Relaxed structures from a DFT study of S at the Σ9 (111)/(-1-15)[1-10] asymmetric tilt grain boundary in fcc Cu

They can include metastable forms and reference structures, such as a clean host or a free molecule. Learned potentials proposed many of the starting structures, and made any amorphous part.

A bicrystal and its third vector (Cu215S), relaxed in r2SCAN:
216
Lattice="7.5851 0 0 0 13.1378 -0.0107 -0.0001 6.1264 25.095" pbc="T T T"
Cu 1.906 10.537 0.306
Cu 4.434 10.537 0.303
Cu 6.963 10.537 0.303
Cu 0.641 3.896 0.61
Cu 3.171 3.896 0.61
Cu 5.699 3.899 0.616
Cu 0.64 8.388 0.74
Cu 3.172 8.388 0.74
Cu 5.699 8.389 0.739
Cu 0.642 12.735 0.731
Cu 3.171 12.735 0.731
Cu 5.699 12.734 0.73
Cu 1.906 1.78 0.824
Cu 4.435 1.784 0.821
Cu 6.962 1.784 0.821
Cu 1.906 6.11 0.794
Cu 4.435 6.111 0.795
Cu 6.962 6.111 0.795
Cu 0.641 9.89 2.635
Cu 3.171 9.89 2.635
Cu 5.698 9.89 2.634
Cu 1.906 12.02 2.733
Cu 4.434 12.02 2.732
Cu 6.963 12.02 2.732
Cu 0.64 1.072 2.825
Cu 3.172 1.072 2.825
Cu 5.698 1.072 2.824
Cu 1.906 3.284 2.783
Cu 4.435 3.283 2.788
Cu 6.962 3.283 2.788
Cu 0.641 5.433 2.821
Cu 3.171 5.433 2.821
Cu 5.698 5.434 2.823
Cu 1.906 7.653 2.778
Cu 4.435 7.655 2.781
Cu 6.961 7.655 2.781
Cu 0.641 6.928 4.838
Cu 3.17 6.928 4.837
Cu 5.698 6.926 4.84
Cu 1.905 9.14 4.759
Cu 4.435 9.141 4.761
Cu 6.961 9.141 4.761
Cu 0.641 11.309 4.781
Cu 3.17 11.309 4.781
Cu 5.698 11.309 4.782
Cu 1.905 13.497 4.835
Cu 4.436 13.496 4.84
Cu 6.959 13.496 4.84
Cu 0.642 2.554 4.862
Cu 3.168 2.553 4.862
Cu 5.698 2.553 4.866
Cu 1.905 4.725 4.893
Cu 4.434 4.726 4.896
Cu 6.962 4.726 4.896
Cu 0.639 8.407 6.848
Cu 3.17 8.407 6.848
Cu 5.697 8.404 6.849
Cu 1.905 10.585 6.847
Cu 1.905 1.829 6.925
Cu 4.432 1.831 6.921
Cu 6.963 1.831 6.921
Cu 1.905 6.2 6.909
Cu 4.433 6.204 6.914
Cu 6.962 6.204 6.914
Cu 4.434 10.584 6.851
Cu 6.961 10.584 6.851
Cu 0.641 12.779 6.855
Cu 3.169 12.779 6.855
Cu 5.697 12.777 6.868
Cu 0.641 3.992 6.98
Cu 3.169 3.992 6.98
Cu 5.697 3.994 6.982
Cu 1.904 7.688 8.917
Cu 4.433 7.701 8.933
Cu 6.961 7.701 8.933
Cu 5.697 9.848 8.93
Cu 0.639 9.858 8.934
Cu 3.17 9.858 8.934
Cu 1.904 12.072 8.87
Cu 4.425 12.069 8.88
Cu 6.969 12.069 8.88
Cu 0.64 5.476 8.971
Cu 3.169 5.476 8.971
Cu 5.697 5.481 8.974
Cu 0.635 14.255 8.958
Cu 3.174 14.255 8.958
Cu 5.697 14.259 8.954
Cu 1.904 3.245 9.106
Cu 4.433 3.245 9.108
Cu 6.961 3.245 9.108
Cu 0.65 11.365 10.879
Cu 3.158 11.365 10.879
Cu 5.697 11.362 10.854
Cu 1.904 13.583 10.936
Cu 1.904 4.743 11.016
Cu 4.43 4.746 11.016
Cu 6.963 4.746 11.016
Cu 0.633 7.011 10.965
Cu 3.175 7.011 10.965
Cu 5.696 7.028 10.966
Cu 1.904 9.17 11.033
Cu 4.442 13.562 10.962
Cu 6.952 13.561 10.962
Cu 4.432 9.244 11.133
Cu 6.961 9.244 11.133
Cu 0.637 15.732 11.44
Cu 3.171 15.732 11.441
Cu 5.697 15.747 11.435
Cu 0.642 5.548 12.927
Cu 3.166 5.548 12.927
Cu 5.697 5.565 12.921
S 1.904 11.704 12.916
Cu 4.476 11.852 12.857
Cu 6.918 11.851 12.857
Cu 1.904 7.745 13.036
Cu 4.424 7.741 13.05
Cu 6.968 7.74 13.05
Cu 1.904 14.372 13.227
Cu 4.444 14.363 13.236
Cu 6.949 14.363 13.236
Cu 5.697 9.849 13.645
Cu 0.62 9.854 13.641
Cu 3.188 9.854 13.641
Cu 1.904 3.6 13.748
Cu 4.438 3.607 13.745
Cu 6.956 3.607 13.745
Cu 0.646 12.698 14.718
Cu 3.162 12.698 14.718
Cu 5.697 12.711 14.737
Cu 1.905 6.098 14.906
Cu 4.435 6.097 14.907
Cu 6.959 6.097 14.907
Cu 0.638 15.098 15.283
Cu 3.171 15.098 15.283
Cu 5.697 15.108 15.292
Cu 1.904 8.496 15.381
Cu 4.427 8.493 15.379
Cu 6.967 8.493 15.379
Cu 4.43 10.884 15.843
Cu 6.963 10.884 15.843
Cu 1.904 10.875 15.941
Cu 0.64 4.304 15.967
Cu 3.17 4.304 15.967
Cu 5.697 4.303 15.971
Cu 1.904 13.383 16.732
Cu 4.424 13.387 16.724
Cu 6.97 13.387 16.723
Cu 0.642 6.852 16.876
Cu 3.167 6.852 16.876
Cu 5.697 6.861 16.872
Cu 0.635 9.246 17.427
Cu 3.174 9.246 17.427
Cu 5.697 9.255 17.418
Cu 1.905 15.789 17.374
Cu 4.432 15.791 17.38
Cu 6.963 15.791 17.38
Cu 1.905 5.073 18.039
Cu 4.435 5.078 18.039
Cu 6.96 5.078 18.039
Cu 0.633 11.634 17.98
Cu 3.176 11.634 17.98
Cu 5.697 11.632 17.968
Cu 0.642 14.118 18.783
Cu 3.168 14.118 18.783
Cu 5.697 14.112 18.77
Cu 1.905 7.584 18.932
Cu 4.434 7.583 18.931
Cu 6.962 7.583 18.931
Cu 0.641 16.537 19.434
Cu 3.17 16.537 19.434
Cu 5.698 16.537 19.435
Cu 1.905 9.96 19.489
Cu 4.434 9.96 19.487
Cu 6.961 9.96 19.487
Cu 1.905 12.367 20.007
Cu 4.434 12.368 20.007
Cu 6.961 12.368 20.007
Cu 0.642 5.792 20.086
Cu 3.169 5.792 20.086
Cu 5.698 5.792 20.088
Cu 4.436 14.896 20.849
Cu 6.96 14.896 20.849
Cu 1.905 14.901 20.852
Cu 0.641 8.344 21.079
Cu 3.17 8.344 21.079
Cu 5.698 8.341 21.074
Cu 0.64 10.738 21.514
Cu 3.17 10.738 21.514
Cu 5.698 10.735 21.512
Cu 1.906 17.228 21.532
Cu 4.433 17.226 21.53
Cu 6.964 17.226 21.53
Cu 0.642 13.143 21.963
Cu 3.169 13.143 21.963
Cu 5.698 13.138 21.961
Cu 1.906 6.476 22.078
Cu 4.433 6.475 22.078
Cu 6.964 6.475 22.078
Cu 0.641 15.62 23.086
Cu 3.17 15.62 23.086
Cu 5.698 15.62 23.085
Cu 1.906 9.392 23.291
Cu 4.435 9.391 23.288
Cu 6.962 9.391 23.288
Cu 0.641 18.001 23.582
Cu 3.17 18.001 23.582
Cu 5.698 18 23.58
Cu 0.641 11.521 23.818
Cu 3.171 11.521 23.818
Cu 5.699 11.518 23.819
Cu 0.642 7.365 23.927
Cu 3.17 7.365 23.927
Cu 5.698 7.364 23.925
Cu 1.906 13.695 23.942
Cu 4.435 13.693 23.938
Cu 6.961 13.693 23.938

A bicrystal and its third vector (Cu71S), relaxed in r2SCAN:
72
Lattice="2.5284 0 0 0 13.1378 -0.0057 -0.0002 6.1358 25.134" pbc="T T T"
Cu 1.899 10.541 0.317
Cu 0.635 3.919 0.637
Cu 0.635 12.75 0.713
Cu 1.899 1.803 0.786
Cu 1.899 6.124 0.817
Cu 0.635 8.393 0.76
Cu 0.635 9.89 2.646
Cu 1.899 12.024 2.711
Cu 0.635 1.079 2.795
Cu 1.899 3.282 2.784
Cu 0.635 5.434 2.839
Cu 1.899 7.653 2.799
Cu 0.635 2.552 4.849
Cu 1.899 9.139 4.768
Cu 0.635 11.312 4.766
Cu 1.899 13.499 4.811
Cu 1.899 4.719 4.903
Cu 0.635 6.923 4.854
Cu 1.899 10.587 6.837
Cu 0.635 12.777 6.833
Cu 1.899 1.83 6.896
Cu 1.899 6.191 6.92
Cu 0.635 8.403 6.854
Cu 0.635 3.983 6.989
Cu 1.899 7.679 8.923
Cu 0.635 9.858 8.914
Cu 1.899 12.077 8.864
Cu 0.635 14.255 8.913
Cu 0.635 5.466 8.984
Cu 1.899 3.24 9.121
Cu 0.635 11.35 10.862
Cu 1.9 13.63 10.906
Cu 1.899 4.754 11.037
Cu 0.635 7.001 10.979
Cu 1.9 9.166 11.026
Cu 0.635 15.764 11.458
S 1.9 11.921 12.833
Cu 0.635 5.582 12.953
Cu 1.899 7.799 13.063
Cu 1.9 14.401 13.241
Cu 0.634 9.912 13.743
Cu 1.899 3.62 13.768
Cu 0.635 12.672 14.768
Cu 1.899 6.122 14.933
Cu 0.636 15.101 15.307
Cu 1.899 8.513 15.429
Cu 0.635 4.314 15.987
Cu 1.899 10.877 16.014
Cu 1.899 13.379 16.763
Cu 0.635 6.862 16.915
Cu 1.899 15.79 17.397
Cu 0.635 9.239 17.506
Cu 1.899 5.073 18.061
Cu 0.635 11.64 18.067
Cu 0.635 14.117 18.813
Cu 1.899 7.579 18.994
Cu 0.635 16.531 19.456
Cu 1.899 9.961 19.563
Cu 0.635 5.775 20.109
Cu 1.899 12.379 20.079
Cu 1.899 14.897 20.881
Cu 0.635 8.35 21.148
Cu 0.635 10.747 21.586
Cu 1.899 17.219 21.558
Cu 0.635 13.159 22.024
Cu 1.899 6.459 22.093
Cu 0.635 15.63 23.116
Cu 1.899 9.422 23.383
Cu 0.635 18.003 23.612
Cu 0.635 7.37 23.928
Cu 0.635 11.554 23.88
Cu 1.899 13.722 23.998
